Relaxed structures: Nb(110) on HfO2(110) (polar orthorhombic hafnia structure)

The metal film is strained to fit the substrate, and the learned potential PET-MAD placed it. DFT then relaxed the substrate's upper half and the film's two nearest planes, with the rest of the film rigid.

The substrate's slab alone (24 Hf and 48 O atoms), relaxed in r2SCAN+rVV10:
72
Lattice="-7.2482 5.0449 0 -7.2482 -5.0449 0 0 0 29.5188" pbc="T T F"
O -6.848 -1.65 5.515
O -9.702 1.201 5.5
O -2.454 1.201 5.5
O -6.848 3.395 5.515
O -9.609 -1.231 5.671
O -2.361 -1.231 5.671
Hf -11.287 0.007 5.947
Hf -4.039 0.007 5.947
Hf -7.954 -0.073 5.973
Hf -0.706 -0.073 5.973
O -13.192 0.827 6.04
O -5.944 0.827 6.04
O -11.689 -1.812 6.796
O -4.441 -1.812 6.796
Hf -9.733 -2.536 7.228
Hf -6.286 -2.503 7.247
Hf -9.733 2.509 7.228
Hf -6.286 2.542 7.247
O -8.044 -3.778 7.596
O -8.044 1.267 7.596
O -8.005 -1.235 7.702
O -10.879 0.718 7.706
O -3.631 0.718 7.706
O -8.005 3.81 7.702
O -5.897 -3.79 9.059
O -10.331 -1.828 9.101
O -3.083 -1.828 9.101
O -5.897 1.255 9.059
O -5.811 -1.258 9.154
O -5.811 3.787 9.154
Hf -7.611 0.016 9.394
Hf -0.362 0.016 9.394
Hf -11.4 -0.022 9.566
Hf -4.152 -0.022 9.566
O -9.432 0.693 9.977
O -2.184 0.693 9.977
O -7.925 -1.83 10.413
O -7.925 3.215 10.413
Hf -5.964 -2.544 10.815
Hf -5.964 2.501 10.815
Hf -9.755 -2.505 10.987
Hf -9.755 2.54 10.987
O -11.555 1.264 11.227
O -4.307 1.264 11.227
O -7.035 -4.35 11.28
O -11.469 -1.267 11.321
O -4.221 -1.267 11.321
O -7.035 0.694 11.28
O -6.484 -1.803 12.676
O -9.361 1.289 12.678
O -2.113 1.289 12.678
O -6.484 3.242 12.676
O -9.322 -1.254 12.784
O -2.074 -1.254 12.784
Hf -11.079 0.022 13.134
Hf -3.831 0.022 13.134
Hf -7.632 -0.012 13.153
Hf -0.384 -0.012 13.153
O -12.924 0.713 13.584
O -5.676 0.713 13.584
O -11.421 -1.693 14.342
O -4.173 -1.693 14.342
Hf -9.412 -2.594 14.407
Hf -6.078 -2.515 14.434
Hf -9.412 2.451 14.407
Hf -6.078 2.53 14.434
O -7.757 -3.752 14.709
O -7.757 1.293 14.709
O -7.664 -1.319 14.882
O -10.518 0.874 14.865
O -3.27 0.874 14.865
O -7.664 3.726 14.882

The strained film alone (36 Nb atoms), relaxed in r2SCAN+rVV10:
36
Lattice="-7.2482 5.0449 0 -7.2482 -5.0449 0 0 0 29.5188" pbc="T T F"
Nb -6.567 -3.193 17.428
Nb -3.345 -2.072 17.427
Nb -8.983 -1.511 17.427
Nb -5.761 -0.39 17.427
Nb -11.399 0.17 17.427
Nb -2.54 0.731 17.427
Nb -8.177 1.291 17.427
Nb -4.956 2.412 17.427
Nb -7.372 4.094 17.427
Nb -8.182 -3.753 19.537
Nb -4.96 -2.632 19.537
Nb -10.598 -2.072 19.537
Nb -7.376 -0.951 19.537
Nb -13.014 -0.39 19.537
Nb -4.155 0.17 19.537
Nb -9.792 0.731 19.537
Nb -6.571 1.852 19.537
Nb -8.987 3.534 19.537
Nb -6.572 -3.192 21.791
Nb -3.351 -2.071 21.791
Nb -8.988 -1.511 21.791
Nb -5.767 -0.39 21.791
Nb -11.405 0.171 21.791
Nb -2.546 0.731 21.791
Nb -8.183 1.292 21.791
Nb -4.962 2.413 21.791
Nb -7.378 4.095 21.791
Nb -8.183 -3.753 24.121
Nb -4.962 -2.632 24.121
Nb -10.599 -2.071 24.121
Nb -7.378 -0.95 24.121
Nb -13.015 -0.39 24.121
Nb -4.156 0.171 24.121
Nb -9.794 0.731 24.121
Nb -6.572 1.852 24.121
Nb -8.988 3.534 24.121
